Relaxed structures from a DFT study of interstitial H near the interface of Al2O3 on GaN(0001)

They can include metastable forms and reference structures, such as a clean host or a free molecule. Learned potentials proposed many of the starting structures, and made any amorphous part.

A periodic cell (Al52Ga75H5N75O79, charge -1), relaxed in r2SCAN:
286
Lattice="11.4785 0 0 -0.4415 11.47 0 -0.3313 -0.3754 23.6772" pbc="T T T"
N 2.538 3.994 0.047
N 7.841 5.495 0.004
N 0.796 10.117 0.006
N 8.748 2.461 0.116
N 10.954 4.791 0.101
N 6.546 0.171 0.238
N 0.333 1.703 0.197
N 4.738 6.267 0.171
N 1.683 7.068 0.215
N 6.968 8.554 0.154
N 3.905 9.363 0.195
N 10.047 7.837 0.262
N 9.159 10.886 0.29
Ga 5.165 1.484 0.675
Ga 2.16 2.197 0.701
Ga 7.356 3.739 0.675
Ga 2.546 10.632 0.745
Ga 10.479 3.034 0.8
Ga 4.311 4.466 0.751
Ga 1.237 5.24 0.766
Ga 9.559 6.006 0.772
Ga 6.548 6.75 0.776
Ga 3.46 7.569 0.843
Ga 0.347 8.378 0.797
Ga 5.672 9.824 0.839
Ga 10.968 11.351 0.803
Ga 8.309 0.735 0.863
Ga 8.7 9.071 0.909
N 5.192 1.44 2.663
N 2.122 2.19 2.669
N 10.511 3.024 2.743
N 7.388 3.716 2.67
N 4.324 4.484 2.71
N 1.29 5.211 2.668
N 9.522 6 2.679
N 6.501 6.792 2.732
N 0.371 8.423 2.695
N 2.557 10.635 2.705
N 10.951 11.409 2.742
N 8.298 0.696 2.787
N 3.391 7.555 2.773
N 8.75 9.068 2.827
N 5.651 9.85 2.772
Ga 3.44 0.936 3.343
Ga 5.645 3.211 3.334
Ga 2.563 3.966 3.342
Ga 7.812 5.496 3.345
Ga 6.515 0.183 3.368
Ga 0.346 1.733 3.36
Ga 8.747 2.501 3.372
Ga 10.968 4.881 3.416
Ga 4.731 6.282 3.359
Ga 1.549 7.017 3.423
Ga 10.143 7.725 3.421
Ga 6.976 8.564 3.408
Ga 3.858 9.34 3.372
Ga 0.8 10.143 3.385
Ga 9.188 10.869 3.401
H -0.101 6.537 4.032
N 6.515 0.185 5.321
N 3.424 0.938 5.306
N 0.348 1.686 5.324
N 8.733 2.468 5.334
N 5.643 3.225 5.299
N 2.538 3.986 5.314
N 7.852 5.518 5.309
N 4.767 6.29 5.318
N 3.869 9.364 5.328
N 0.783 10.103 5.34
N 10.931 4.705 5.399
N 1.708 7.056 5.398
N 10.026 7.842 5.398
N 6.957 8.593 5.356
N 9.179 10.891 5.354
Ga 5.184 1.45 5.948
Ga 4.311 4.503 5.922
Ga 6.537 6.795 5.947
Ga 11.391 -0.09 5.988
Ga 8.284 0.686 5.961
Ga 2.101 2.205 5.969
Ga 10.503 2.943 5.995
Ga 7.409 3.743 5.951
Ga 1.216 5.268 5.987
Ga 9.621 6.028 5.967
Ga 3.452 7.574 5.966
Ga 0.341 8.311 5.987
Ga 8.729 9.108 5.991
Ga 5.63 9.874 5.957
Ga 2.54 10.627 5.97
N 8.287 0.671 7.921
N 5.172 1.452 7.899
N 2.094 2.2 7.938
N 7.412 3.74 7.908
N 4.312 4.512 7.874
N 9.604 6.021 7.929
N 6.542 6.814 7.9
N 3.437 7.578 7.923
N 8.754 9.101 7.949
N 5.628 9.885 7.912
N 2.53 10.629 7.926
N -0.077 -0.099 7.953
N 10.513 2.939 7.965
N 1.217 5.258 7.973
N 0.346 8.314 7.953
Ga 8.731 2.45 8.548
Ga 5.632 3.235 8.503
Ga 2.569 3.978 8.54
Ga 4.771 6.299 8.492
Ga 6.971 8.618 8.52
Ga 3.862 9.368 8.544
Ga 6.508 0.204 8.556
Ga 3.42 0.931 8.579
Ga 0.348 1.664 8.63
Ga 10.902 4.745 8.573
Ga 7.842 5.529 8.558
Ga 1.679 7.057 8.57
Ga 10.061 7.791 8.581
Ga 0.787 10.082 8.612
Ga 9.19 10.886 8.583
N 5.627 3.255 10.435
N 4.779 6.32 10.418
N 6.482 0.252 10.508
N 3.396 0.926 10.54
N 8.733 2.452 10.49
N 2.599 3.974 10.507
N 7.811 5.534 10.526
N 10.066 7.755 10.544
N 6.982 8.667 10.456
N 3.85 9.379 10.488
N 9.213 10.891 10.534
N 0.344 1.634 10.632
N 10.872 4.743 10.559
N 1.696 7.03 10.565
N 0.799 10.021 10.582
Ga 1.221 5.216 10.998
Ga 10.472 2.928 11.138
Ga 7.387 3.721 11.052
Ga 4.372 4.558 11.07
Ga 6.508 6.869 11.072
Ga 3.486 7.588 11.084
Ga 8.77 9.111 11.089
Ga 5.629 9.926 11.063
Ga 8.274 0.67 11.183
Ga 5.141 1.523 11.17
Ga 2.12 2.213 11.198
Ga 0.337 8.238 11.248
Ga 2.534 10.614 11.206
Ga 9.534 6.021 11.271
Ga -0.514 11.272 11.298
H 8.296 0.612 12.717
O 1.102 5.027 12.835
O 6.579 7.383 12.839
O 4.78 1.941 12.95
O 7.31 3.372 12.878
O 4.765 4.781 12.918
O 3.878 7.514 12.889
O 9.069 8.966 12.923
O 5.335 10.003 12.881
O 1.835 2.451 13.04
O 10.394 3.002 13.083
O 9.031 6.134 13.136
O -0.252 10.708 13.095
O 2.554 10.84 13.094
O 0.221 7.856 13.164
Al 5.599 3.314 13.745
Al 8.138 7.674 13.66
Al 0.512 3.587 13.785
Al 5.292 8.387 13.805
Al 8.726 2.906 13.881
Al 4.023 6.073 13.915
Al 0.834 6.378 13.931
Al 4.164 10.899 13.939
Al 10.566 9.202 14.067
Al 1.128 11.142 14.302
Al 2.849 2.401 14.516
O 8.647 1.335 14.749
O -0.292 5.238 14.827
O 2.422 6.202 14.758
Al 9.338 5.74 14.913
O 6.962 8.625 14.853
O 5.53 0.474 15.013
O 4.117 3.598 14.997
O 4.247 9.424 14.972
O 5.077 6.861 15.063
O 9.646 7.63 15.102
O 3.041 0.75 15.222
O 0.412 0.79 15.163
O 6.644 2.98 15.229
O 8.97 4.02 15.18
O 0.71 9.632 15.232
O 9.438 10.249 15.215
Al 10.14 0.506 15.361
O 1.363 3.147 15.351
Al 7.019 1.178 15.592
O 7.523 5.945 15.649
Al 7.957 9.643 15.942
Al 6.497 7.321 16.124
Al 7.456 4.225 16.288
Al 4.493 0.846 16.503
Al 2.415 6.498 16.505
Al 0.624 1.977 16.625
Al -0.163 5.07 16.631
O 7.249 11.096 16.556
Al 4.34 3.966 16.726
Al 4.067 9.162 16.662
O 10.319 1.448 16.831
O 2.582 8.222 16.84
O 0.74 6.505 16.901
Al 0.972 9.109 16.889
O 9.723 5.83 16.952
Al 9.619 7.616 17.022
O 7.966 8.273 17.079
O 6.145 1.443 17.209
O 3.812 2.373 17.288
O 5.327 8.061 17.345
O 5.919 4.529 17.367
O 3.223 5.218 17.405
O 10.763 8.913 17.433
O -0.005 3.556 17.496
O 3.977 10.756 17.455
O 8.502 3.822 17.767
Al 9.555 2.459 18.023
Al 7.144 0.368 18.079
O 1.492 1.386 18.101
O 1.554 9.863 18.468
Al 9.058 5.364 18.691
O 8.49 1.192 18.756
Al 3.33 2.331 18.991
O 9.693 7.229 18.992
Al 5.07 7.684 19.062
Al 10.261 9.308 19.121
Al 1.528 -0.013 19.198
Al 5.892 4.649 19.201
O 2.142 3.678 19.338
O 8.669 10.128 19.335
O 5.902 10.8 19.253
O -0.637 11.023 19.312
Al 0.314 3.472 19.373
O 10.713 4.967 19.418
Al 2.927 5.327 19.369
O 4.645 6.017 19.402
O 3.742 8.817 19.408
Al 4.088 10.655 19.359
O 10.562 2.201 19.494
O 1.676 6.648 19.451
O 3.399 0.605 19.582
Al 1.941 8.453 19.646
Al 9.857 0.506 19.681
O 4.823 3.272 19.665
O 7.535 5.216 19.696
Al -0.195 6.67 19.804
O 6.493 8.102 19.935
Al 7.108 9.693 19.87
O 0.115 8.504 20.066
O 1.583 -0.266 21.12
O 6.739 2.09 21.34
O 0.537 3.632 21.289
O 3.046 5.139 21.288
O 3.975 10.62 21.319
O 9.32 0.63 21.412
O 3.408 2.285 21.519
O 5.795 4.78 21.509
O 10.774 6.317 21.533
O 2.039 8.663 21.462
Al 5.247 2.942 21.563
O 8.961 3.859 21.563
O 7.24 9.763 21.637
Al 3.166 0.459 21.679
Al 7.595 5.134 21.652
O 8.016 6.926 21.71
O 4.824 7.645 21.738
O 10.02 9.272 21.712
Al 2.237 3.641 21.85
Al 0.474 9.611 21.757
Al 8.351 2.138 21.909
Al 10.605 4.519 21.912
Al 6.629 8.072 21.899
Al 4.47 5.899 21.993
Al 3.66 9.005 22.024
Al 9.625 7.531 22.124
Al 8.762 10.48 22.154
H 6.254 -0.237 22.895
H -0.029 1.315 22.853
H 1.369 6.726 22.873
N 3.098 0.515 23.643
N 5.26 2.864 23.638

A periodic cell (Al52Ga75H5N75O79, charge -1), relaxed in r2SCAN:
286
Lattice="11.4785 0 0 -0.4415 11.47 0 -0.3313 -0.3754 23.6772" pbc="T T T"
N 7.861 5.498 0.021
N 0.794 10.092 0.022
N 8.735 2.458 0.096
N 2.527 4.004 0.073
N 10.954 4.783 0.107
N 6.957 8.555 0.137
N 6.538 0.177 0.226
N 0.342 1.683 0.178
N 4.754 6.262 0.157
N 1.69 7.063 0.228
N 3.906 9.373 0.179
N 10.044 7.837 0.272
N 9.157 10.895 0.271
Ga 5.159 1.488 0.68
Ga 2.157 2.198 0.713
Ga 7.356 3.743 0.678
Ga 2.542 10.629 0.749
Ga 8.3 0.735 0.848
Ga 10.475 3 0.752
Ga 4.31 4.471 0.758
Ga 1.225 5.244 0.79
Ga 9.576 6.005 0.79
Ga 6.56 6.75 0.773
Ga 3.49 7.576 0.804
Ga 0.345 8.358 0.818
Ga 5.669 9.832 0.826
Ga 10.968 11.335 0.801
Ga 8.68 9.089 0.87
N 5.181 1.449 2.664
N 2.11 2.209 2.676
N 10.498 2.951 2.689
N 7.396 3.737 2.672
N 4.302 4.494 2.715
N 1.228 5.265 2.717
N 9.616 6.015 2.725
N 6.541 6.787 2.727
N 3.46 7.57 2.726
N 0.356 8.328 2.739
N 2.534 10.624 2.709
N 10.956 11.365 2.737
N 8.284 0.695 2.769
N 8.71 9.104 2.778
N 5.648 9.862 2.756
Ga 5.639 3.224 3.342
Ga 6.505 0.19 3.369
Ga 3.426 0.939 3.351
Ga 0.351 1.69 3.361
Ga 8.726 2.487 3.369
Ga 2.536 3.991 3.386
Ga 10.94 4.732 3.356
Ga 7.86 5.506 3.382
Ga 4.771 6.277 3.361
Ga 1.691 7.048 3.363
Ga 10.05 7.812 3.361
Ga 6.956 8.572 3.405
Ga 3.869 9.361 3.371
Ga 0.79 10.093 3.423
Ga 9.177 10.886 3.397
N 6.511 0.187 5.316
N 3.415 0.937 5.308
N 0.35 1.663 5.316
N 8.723 2.461 5.322
N 5.64 3.233 5.299
N 2.511 4.011 5.339
N 10.923 4.659 5.266
N 7.893 5.526 5.327
N 4.788 6.288 5.311
N 1.752 7.063 5.267
N 10.006 7.86 5.271
N 6.951 8.595 5.344
N 3.874 9.372 5.319
N 9.175 10.895 5.342
N 0.774 10.058 5.361
Ga 5.179 1.453 5.947
Ga 4.294 4.507 5.928
Ga 3.459 7.572 5.935
Ga 8.281 0.685 5.962
Ga 2.095 2.22 5.973
Ga 10.503 2.934 5.961
Ga 7.416 3.756 5.952
Ga 1.131 5.348 6.023
Ga 9.729 6.05 5.997
Ga 6.56 6.787 5.951
Ga 0.32 8.196 6.018
Ga 8.732 9.103 5.958
Ga 5.63 9.876 5.96
Ga 2.524 10.617 5.973
Ga -0.521 11.355 5.991
H -0.086 6.521 6.642
N 8.292 0.668 7.918
N 5.175 1.448 7.897
N 2.1 2.19 7.941
N 10.517 2.955 7.935
N 7.409 3.731 7.906
N 4.32 4.506 7.877
N 6.531 6.813 7.9
N 3.42 7.572 7.895
N 8.765 9.088 7.918
N 5.631 9.88 7.91
N 2.538 10.631 7.927
N -0.076 -0.088 7.953
N 1.251 5.223 8.031
N 9.56 6.007 7.97
N 0.357 8.357 7.998
Ga 8.74 2.454 8.537
Ga 5.637 3.229 8.502
Ga 4.759 6.3 8.484
Ga 6.981 8.612 8.509
Ga 3.859 9.358 8.535
Ga 6.511 0.201 8.553
Ga 3.425 0.927 8.58
Ga 0.347 1.676 8.621
Ga 2.588 3.96 8.56
Ga 10.905 4.758 8.579
Ga 7.82 5.52 8.571
Ga 1.664 7.052 8.577
Ga 10.072 7.779 8.583
Ga 0.794 10.104 8.627
Ga 9.196 10.875 8.571
N 5.632 3.25 10.435
N 4.775 6.32 10.414
N 6.989 8.664 10.448
N 6.487 0.249 10.506
N 3.402 0.923 10.544
N 8.739 2.451 10.482
N 2.612 3.963 10.53
N 7.8 5.528 10.541
N 3.853 9.374 10.483
N 9.217 10.886 10.525
N 0.346 1.638 10.63
N 10.872 4.741 10.568
N 1.697 7.029 10.576
N 10.067 7.754 10.55
N 0.805 10.032 10.599
Ga 1.228 5.21 10.994
Ga 10.474 2.929 11.138
Ga 7.391 3.714 11.053
Ga 4.381 4.556 11.072
Ga 6.504 6.869 11.069
Ga 3.485 7.585 11.086
Ga 8.774 9.109 11.087
Ga 5.633 9.921 11.053
Ga 8.281 0.667 11.172
Ga 5.146 1.52 11.169
Ga 2.125 2.207 11.208
Ga 0.339 8.241 11.246
Ga 2.542 10.613 11.211
Ga 9.53 6.018 11.267
Ga -0.513 11.277 11.298
H 8.314 0.614 12.708
O 1.104 5.026 12.837
O 6.578 7.389 12.837
O 7.316 3.365 12.882
O 4.777 4.783 12.921
O 3.879 7.51 12.893
O 9.069 8.973 12.925
O 5.34 9.996 12.876
O 4.793 1.937 12.95
O 1.831 2.445 13.054
O 10.394 3 13.086
O 9.027 6.138 13.139
O -0.256 10.719 13.103
O 2.561 10.846 13.102
O 0.221 7.864 13.171
Al 5.603 3.313 13.742
Al 8.137 7.678 13.656
Al 0.509 3.589 13.784
Al 5.293 8.382 13.802
Al 8.731 2.904 13.882
Al 4.023 6.068 13.918
Al 0.834 6.381 13.926
Al 4.175 10.893 13.931
Al 10.567 9.208 14.063
Al 1.13 11.153 14.302
Al 2.838 2.411 14.532
O 8.645 1.336 14.755
O -0.297 5.245 14.825
O 2.419 6.204 14.762
Al 9.334 5.741 14.91
O 6.962 8.622 14.856
O 5.525 0.471 15.015
O 4.111 3.608 14.998
O 4.25 9.421 14.971
O 5.077 6.857 15.066
O 9.645 7.629 15.107
O 0.409 0.798 15.165
O 3.029 0.764 15.238
O 6.637 2.982 15.235
O 8.971 4.019 15.184
O 0.715 9.646 15.238
O 9.439 10.247 15.221
Al 10.139 0.504 15.361
O 1.35 3.161 15.365
Al 7.014 1.179 15.591
O 7.523 5.943 15.657
Al 7.956 9.642 15.943
Al 6.496 7.32 16.124
Al 7.457 4.224 16.291
Al 4.487 0.846 16.5
Al 2.412 6.493 16.509
Al 0.618 1.972 16.628
Al -0.167 5.058 16.625
O 7.245 11.095 16.557
Al 4.345 3.97 16.726
Al 4.064 9.16 16.659
O 10.319 1.429 16.843
O 2.576 8.221 16.846
O 0.745 6.476 16.925
Al 0.977 9.125 16.892
O 9.725 5.829 16.96
Al 9.62 7.615 17.017
O 7.968 8.275 17.085
O 6.138 1.442 17.21
O 3.811 2.377 17.285
O 5.323 8.06 17.348
O 5.921 4.529 17.375
O 3.233 5.223 17.413
O 10.771 8.905 17.436
O -0.036 3.545 17.503
O 3.97 10.756 17.456
O 8.501 3.821 17.773
Al 9.565 2.465 18.021
Al 7.143 0.373 18.078
O 1.494 1.392 18.109
O 1.556 9.868 18.476
Al 9.058 5.364 18.692
O 8.489 1.197 18.754
Al 3.309 2.332 18.978
O 9.696 7.231 19.002
Al 5.067 7.683 19.062
Al 10.262 9.302 19.12
Al 1.526 -0.011 19.207
Al 5.891 4.645 19.206
O 5.9 10.801 19.249
O 2.13 3.682 19.331
O 8.671 10.127 19.336
O -0.636 11.02 19.314
Al 0.308 3.471 19.381
O 10.707 4.964 19.439
Al 2.926 5.324 19.37
O 4.645 6.017 19.419
O 3.743 8.819 19.416
Al 4.084 10.66 19.356
O 10.562 2.198 19.503
O 1.678 6.647 19.463
O 3.391 0.612 19.59
Al 1.941 8.452 19.647
Al 9.855 0.504 19.672
O 4.805 3.278 19.67
O 7.535 5.216 19.7
Al -0.193 6.669 19.807
O 6.495 8.099 19.93
Al 7.107 9.692 19.86
O 0.116 8.504 20.071
O 1.577 -0.27 21.134
O 6.726 2.088 21.329
O 0.538 3.628 21.3
O 3.045 5.132 21.295
O 3.973 10.629 21.317
O 9.313 0.632 21.401
O 3.399 2.288 21.54
O 5.805 4.775 21.515
O 10.781 6.319 21.545
O 2.039 8.662 21.463
Al 5.237 2.943 21.562
O 8.96 3.858 21.566
O 7.238 9.762 21.627
Al 3.161 0.462 21.685
Al 7.602 5.135 21.651
O 8.018 6.926 21.713
O 4.823 7.645 21.73
O 10.02 9.268 21.717
Al 0.474 9.6 21.762
Al 8.34 2.135 21.891
Al 2.232 3.644 21.872
Al 10.606 4.519 21.91
Al 6.627 8.072 21.885
Al 4.476 5.897 21.978
Al 3.663 9.011 22.009
Al 9.627 7.529 22.129
Al 8.761 10.483 22.136
H 0.003 1.277 22.834
H 6.24 -0.224 22.882
H 1.357 6.714 22.886
N 5.259 2.869 23.643
N 3.092 0.514 23.651

A periodic cell (Al52Ga75H5N75O79, charge -1), relaxed in r2SCAN:
286
Lattice="11.4785 0 0 -0.4415 11.47 0 -0.3313 -0.3754 23.6772" pbc="T T T"
N 7.866 5.502 0.041
N 0.792 10.108 0.037
N 8.712 2.455 0.081
N 2.522 4.015 0.053
N 10.95 4.793 0.1
N 6.54 0.172 0.23
N 0.332 1.697 0.152
N 4.748 6.265 0.18
N 1.689 7.096 0.215
N 6.967 8.556 0.157
N 3.91 9.37 0.189
N 10.049 7.835 0.297
N 9.162 10.896 0.293
Ga 5.16 1.487 0.672
Ga 2.165 2.19 0.663
Ga 10.454 3.01 0.734
Ga 7.345 3.743 0.678
Ga 2.548 10.636 0.745
Ga 4.29 4.467 0.776
Ga 1.225 5.273 0.765
Ga 9.588 5.998 0.828
Ga 6.558 6.75 0.787
Ga 3.481 7.579 0.826
Ga 0.345 8.374 0.839
Ga 5.672 9.831 0.835
Ga 10.972 11.369 0.824
Ga 8.299 0.737 0.855
Ga 8.691 9.089 0.899
N 2.171 2.153 2.587
N 10.412 2.961 2.644
N 5.202 1.44 2.66
N 7.364 3.738 2.674
N 4.26 4.484 2.732
N 1.241 5.358 2.671
N 6.531 6.785 2.742
N 2.549 10.614 2.707
N 11.405 -0.04 2.76
N 8.281 0.684 2.779
N 9.636 5.997 2.772
N 3.451 7.576 2.758
N 0.35 8.366 2.771
N 8.731 9.097 2.818
N 5.654 9.855 2.768
Ga 3.443 0.933 3.322
Ga 5.609 3.227 3.335
Ga 6.511 0.186 3.371
Ga 0.38 1.832 3.389
Ga 8.7 2.488 3.353
Ga 2.426 3.951 3.387
Ga 11.022 4.675 3.409
Ga 7.857 5.497 3.364
Ga 4.751 6.257 3.361
Ga 1.675 7.075 3.379
Ga 10.066 7.791 3.393
Ga 6.962 8.568 3.41
Ga 3.875 9.36 3.376
Ga 0.787 10.15 3.405
Ga 9.2 10.903 3.402
H 0.794 3.459 4.013
N 6.516 0.185 5.324
N 3.421 0.942 5.296
N 8.744 2.473 5.322
N 5.652 3.226 5.302
N 7.841 5.521 5.322
N 4.762 6.298 5.319
N 1.663 7.04 5.339
N 10.058 7.816 5.349
N 3.866 9.36 5.33
N 0.334 1.645 5.381
N 2.586 4 5.379
N 10.913 4.778 5.392
N 6.964 8.591 5.355
N 0.785 10.099 5.354
N 9.178 10.879 5.354
Ga 5.18 1.453 5.945
Ga 4.336 4.508 5.944
Ga 3.428 7.566 5.949
Ga 8.291 0.688 5.96
Ga 2.094 2.21 5.974
Ga 10.52 2.965 5.98
Ga 7.414 3.737 5.951
Ga 1.224 5.251 5.988
Ga 9.598 6.037 5.98
Ga 6.527 6.799 5.951
Ga 0.346 8.315 5.984
Ga 8.742 9.096 5.974
Ga 5.633 9.874 5.961
Ga 2.541 10.637 5.97
Ga 10.943 11.365 6.013
N 8.291 0.672 7.921
N 5.173 1.453 7.899
N 2.098 2.199 7.949
N 7.416 3.74 7.91
N 4.326 4.517 7.896
N 9.598 6.03 7.938
N 6.539 6.818 7.903
N 3.424 7.575 7.906
N 0.346 8.31 7.947
N 8.761 9.093 7.932
N 5.63 9.884 7.913
N 2.531 10.63 7.927
N -0.079 -0.108 7.975
N 10.516 2.952 7.955
N 1.217 5.262 7.974
Ga 8.738 2.453 8.545
Ga 5.638 3.233 8.511
Ga 2.575 3.98 8.538
Ga 4.768 6.306 8.495
Ga 6.976 8.618 8.517
Ga 3.861 9.365 8.537
Ga 6.509 0.207 8.554
Ga 3.422 0.933 8.584
Ga 0.348 1.666 8.624
Ga 10.901 4.751 8.575
Ga 7.838 5.53 8.563
Ga 1.675 7.055 8.576
Ga 10.063 7.793 8.59
Ga 0.791 10.079 8.617
Ga 9.188 10.88 8.586
N 5.63 3.253 10.443
N 4.779 6.326 10.421
N 6.483 0.253 10.507
N 3.399 0.925 10.545
N 8.736 2.453 10.489
N 2.6 3.977 10.508
N 7.81 5.535 10.53
N 10.068 7.757 10.549
N 6.986 8.669 10.454
N 3.851 9.378 10.483
N 9.211 10.889 10.537
N 0.343 1.635 10.631
N 10.872 4.746 10.561
N 1.696 7.031 10.568
N 0.802 10.019 10.586
Ga 1.223 5.216 11
Ga 10.474 2.929 11.139
Ga 7.391 3.721 11.054
Ga 4.374 4.56 11.068
Ga 6.508 6.872 11.073
Ga 3.486 7.591 11.088
Ga 8.77 9.112 11.095
Ga 5.63 9.927 11.06
Ga 8.274 0.671 11.183
Ga 5.142 1.523 11.175
Ga 2.12 2.214 11.196
Ga 2.537 10.614 11.208
Ga 9.534 6.022 11.273
Ga 0.338 8.239 11.255
Ga -0.513 11.273 11.296
H 8.296 0.615 12.717
O 1.103 5.028 12.837
O 6.58 7.388 12.84
O 7.314 3.373 12.882
O 4.769 4.784 12.919
O 3.878 7.517 12.893
O 9.07 8.967 12.928
O 5.334 10.005 12.879
O 4.78 1.943 12.956
O 1.837 2.452 13.04
O 10.397 3.003 13.085
O 9.032 6.135 13.139
O -0.252 10.709 13.096
O 2.556 10.839 13.095
O 0.223 7.856 13.169
Al 5.603 3.316 13.747
Al 8.139 7.675 13.664
Al 0.515 3.586 13.786
Al 5.294 8.391 13.806
Al 8.729 2.907 13.884
Al 4.027 6.074 13.917
Al 0.836 6.378 13.935
Al 4.165 10.903 13.941
Al 10.568 9.203 14.07
Al 1.13 11.142 14.302
Al 2.855 2.401 14.512
O 8.651 1.336 14.752
O -0.289 5.239 14.83
O 2.425 6.202 14.759
Al 9.341 5.741 14.915
O 6.964 8.627 14.855
O 5.534 0.475 15.016
O 4.121 3.601 15
O 4.251 9.428 14.974
O 5.079 6.863 15.065
O 9.648 7.631 15.105
O 0.417 0.79 15.167
O 3.046 0.75 15.221
O 6.647 2.982 15.231
O 8.973 4.022 15.184
O 0.712 9.632 15.233
O 9.441 10.251 15.219
Al 10.144 0.508 15.363
O 1.367 3.147 15.352
Al 7.022 1.18 15.593
O 7.525 5.947 15.651
Al 7.959 9.645 15.944
Al 6.499 7.324 16.126
Al 7.458 4.227 16.29
Al 4.496 0.849 16.505
Al 2.42 6.5 16.506
Al 0.629 1.98 16.628
Al -0.16 5.075 16.634
O 7.252 11.098 16.558
Al 4.341 3.967 16.729
Al 4.071 9.165 16.664
O 10.324 1.451 16.832
O 2.587 8.224 16.84
O 0.743 6.511 16.899
Al 0.975 9.106 16.89
O 9.726 5.832 16.955
Al 9.62 7.618 17.023
O 7.968 8.275 17.081
O 6.147 1.445 17.211
O 3.813 2.374 17.291
O 5.33 8.065 17.349
O 5.921 4.531 17.367
O 3.226 5.222 17.408
O 10.765 8.913 17.434
O -0.006 3.56 17.499
O 3.979 10.759 17.459
O 8.502 3.825 17.771
Al 9.56 2.465 18.023
Al 7.146 0.371 18.08
O 1.497 1.388 18.105
O 1.554 9.861 18.47
Al 9.056 5.369 18.695
O 8.494 1.195 18.754
Al 3.32 2.336 18.991
O 9.694 7.234 18.994
Al 5.072 7.686 19.065
Al 10.265 9.309 19.12
Al 1.528 -0.015 19.201
Al 5.893 4.653 19.2
O 2.136 3.686 19.337
O 8.673 10.127 19.34
O 5.906 10.799 19.252
O -0.635 11.025 19.309
Al 0.311 3.479 19.379
O 10.708 4.972 19.427
Al 2.93 5.33 19.374
O 4.648 6.021 19.405
O 3.741 8.816 19.411
Al 4.091 10.655 19.36
O 10.564 2.204 19.496
O 1.673 6.65 19.456
O 3.398 0.608 19.59
Al 9.859 0.507 19.678
O 4.809 3.29 19.667
O 7.534 5.224 19.701
Al 1.94 8.454 19.652
Al -0.199 6.675 19.813
O 6.496 8.103 19.941
Al 7.112 9.694 19.875
O 0.113 8.508 20.074
O 1.582 -0.275 21.124
O 6.713 2.087 21.315
O 0.532 3.642 21.29
O 3.051 5.144 21.292
O 3.981 10.618 21.309
O 9.311 0.63 21.403
O 3.395 2.293 21.52
O 5.805 4.784 21.529
O 10.771 6.323 21.544
O 2.038 8.662 21.47
Al 5.233 2.951 21.566
O 8.952 3.858 21.562
O 7.245 9.763 21.641
Al 3.17 0.458 21.668
Al 7.602 5.14 21.664
O 8.02 6.929 21.726
O 4.827 7.644 21.743
O 10.024 9.268 21.735
Al 0.474 9.607 21.776
Al 8.325 2.133 21.885
Al 2.23 3.654 21.858
Al 10.598 4.523 21.912
Al 6.631 8.074 21.901
Al 4.475 5.899 22.003
Al 3.664 9.008 22.019
Al 9.628 7.529 22.154
Al 8.767 10.485 22.157
H -0.028 1.278 22.809
H 6.246 -0.235 22.887
H 1.368 6.785 22.875
N 3.108 0.504 23.617
N 5.247 2.874 23.642
